Relaxed structures: PdSn4 with In on 5 of 16 Sn sites

The cell and atoms relaxed within their starting symmetry. The learned potential PET-MAD chose the sites of any additives.

The crystal (In5Pd4Sn11), relaxed in r2SCAN:
20
Lattice="6.8161 -0.1071 -0.1433 3.1462 8.4601 -0.0055 3.1115 -1.0879 8.2985" pbc="T T T"
Sn 6.22 2.508 0.441
Sn 7.801 6.776 0.417
Sn 5.007 7.776 0.841
Pd 1.615 1.804 2.038
Pd 3.205 6.066 2.039
In 3.948 3.368 2.178
In 7.776 4.371 2.48
In 6.191 0.148 2.568
Sn 3.443 0.39 3.563
Sn 5.536 5.962 3.551
Sn 7.801 2.003 4.571
Sn 9.363 6.18 4.589
Sn 5.016 2.991 5.011
Pd 3.202 1.259 6.195
Pd 4.773 5.501 6.185
Sn 7.069 7.054 6.316
In 7.724 -0.393 6.627
In 9.334 3.825 6.711
Sn 5.508 1.217 7.736
Sn 6.573 4.058 7.729
